Relaxed structures from a DFT study of Fe on Ga's site in InGaZnO4 (P2/m)

They can include metastable forms and reference structures, such as a clean host or a free molecule. Learned potentials proposed many of the starting structures, and made any amorphous part.

A periodic cell (FeGa23In24O96Zn24, net moment 5 μB), relaxed in r2SCAN:
168
Lattice="-9.5138 3.2959 -8.5977 -2.0024 -9.8877 8.5977 -7.7605 6.5918 8.5977" pbc="T T T"
O -11.465 4.946 -5.421
O -8.616 3.296 -5.306
In -10.514 -0.003 -4.284
In -7.637 1.648 -4.298
In -10.514 3.299 -4.284
O -6.658 0 -3.288
O -12.42 3.301 -3.282
O -9.564 -1.651 -3.167
O -9.56 1.648 -3.164
Zn -12.458 0.001 -1.301
Zn -6.697 0 -1.306
Zn -12.458 3.298 -1.301
Zn -6.699 3.295 -1.307
Zn -12.459 6.593 -1.306
Ga -9.566 -1.649 -1.225
Ga -9.565 1.648 -1.224
Ga -3.809 1.649 -1.231
Ga -9.568 4.945 -1.226
Ga -15.329 8.24 -1.23
O -10.481 -3.296 -1.028
O -10.48 -0.001 -1.029
O -4.72 -0.001 -1.029
O -10.481 3.296 -1.029
O -7.716 -1.648 -0.923
O -13.478 1.649 -0.924
O -7.716 1.647 -0.921
O -13.479 4.946 -0.923
O -9.553 -4.942 0.924
O -9.553 -1.648 0.925
O -3.813 -1.648 0.928
O -9.555 1.648 0.924
O -3.796 1.65 0.926
O -15.313 4.941 0.924
O -9.556 4.944 0.924
O -15.319 8.239 0.927
O -12.551 -3.285 1.031
O -6.792 -3.298 1.03
O -12.551 0.003 1.029
O -6.793 0 1.031
O -1.023 0.033 1.029
O -12.551 3.296 1.029
O -6.793 3.296 1.032
O -12.553 6.593 1.031
Ga -7.706 -4.944 1.23
Ga -13.467 -1.642 1.23
Ga -7.704 -1.649 1.229
Fe -1.94 -1.648 1.236
Ga -13.466 1.65 1.229
Ga -7.706 1.648 1.23
Ga -13.466 4.944 1.228
Zn -10.573 -6.587 1.31
Zn -10.575 -3.296 1.307
Zn -4.817 -3.3 1.307
Zn -10.575 -0.001 1.307
Zn -4.818 0.003 1.308
Zn -10.575 3.296 1.307
Zn -16.331 6.586 1.31
O -7.709 -4.944 3.172
O -13.469 -1.645 3.173
O -7.708 -1.649 3.171
O -1.947 -1.648 3.2
O -13.47 1.648 3.171
O -7.709 1.647 3.171
O -13.47 4.944 3.169
O -7.711 4.943 3.173
O -13.47 8.241 3.171
O -10.617 -3.296 3.288
O -4.855 -3.294 3.289
O -10.617 -0.001 3.288
O -4.855 -0.002 3.289
O -16.375 3.296 3.289
O -10.616 3.295 3.287
O -4.858 3.296 3.288
O -16.377 6.592 3.292
O -10.616 6.591 3.287
In -6.76 -6.592 4.298
In -9.639 -4.944 4.299
In -3.881 -4.945 4.299
In -12.518 -3.294 4.3
In -6.759 -3.296 4.298
In -15.398 -1.647 4.299
In -9.639 -1.649 4.298
In -3.881 -1.648 4.31
In -12.519 0 4.299
In -6.759 -0.001 4.297
In -15.398 1.648 4.3
In -9.639 1.647 4.299
In -3.881 1.649 4.3
In -12.52 3.295 4.294
In -6.76 3.295 4.299
In -15.397 4.943 4.3
In -9.64 4.943 4.301
In -12.52 6.593 4.293
O -8.661 -6.592 5.31
O -2.904 -6.593 5.31
O -14.42 -3.293 5.311
O -8.661 -3.297 5.308
O -2.906 -3.301 5.316
O -14.42 0 5.31
O -8.661 -0.002 5.308
O -14.419 3.295 5.31
O -8.662 3.293 5.308
O -5.812 -8.241 5.424
O -11.567 -4.941 5.429
O -5.811 -4.944 5.425
O -11.568 -1.648 5.425
O -5.811 -1.649 5.427
O -17.327 1.648 5.427
O -11.57 1.648 5.424
O -5.81 1.647 5.425
O -11.575 4.943 5.418
Zn -2.944 -6.588 7.29
Zn -8.702 -3.298 7.29
Zn -14.461 -0.001 7.291
Zn -8.702 -0.005 7.289
Zn -14.458 3.295 7.291
Zn -8.704 3.29 7.29
Zn -8.704 6.597 7.29
Ga -5.813 -4.943 7.367
Ga -11.571 -1.649 7.368
Ga -5.814 -1.648 7.37
Ga -17.329 1.648 7.369
Ga -11.57 1.646 7.366
Ga -5.814 1.648 7.368
Ga -11.572 4.943 7.356
O -6.726 -6.592 7.568
O -12.485 -3.296 7.569
O -6.727 -3.296 7.567
O -18.243 0 7.566
O -12.485 -0.001 7.567
O -6.727 0 7.567
O -12.481 3.296 7.568
O -6.727 3.296 7.565
O -9.725 4.943 7.648
O -3.965 -8.234 7.669
O -9.721 -4.945 7.674
O -3.966 -4.942 7.674
O -9.723 -1.652 7.672
O -15.483 -1.647 7.676
O -15.479 1.648 7.672
O -9.723 1.641 7.668
O -5.802 -4.943 9.523
O -11.559 -1.649 9.522
O -5.801 -1.648 9.521
O -11.556 1.645 9.523
O -8.796 -3.299 9.629
O -14.555 -0.001 9.627
O -8.796 -0.012 9.628
O -8.783 3.262 9.626
Ga -3.949 -8.224 9.831
Ga -9.71 -4.946 9.829
Ga -9.711 -1.655 9.829
Ga -15.471 -1.648 9.826
Ga -9.708 1.632 9.83
Zn -6.82 -6.591 9.904
Zn -12.579 -3.296 9.904
Zn -6.821 -3.296 9.905
Zn -12.579 -0.001 9.904
Zn -6.821 -0.001 9.905
O -9.713 -1.65 11.771
O -9.711 1.646 11.774
O -6.862 -3.295 11.886
O -12.619 -0.001 11.885
In -8.763 -3.297 12.897
In -11.642 -1.649 12.897
In -8.763 -0.002 12.898
O -10.665 -3.296 13.906
O -7.813 -4.944 14.023
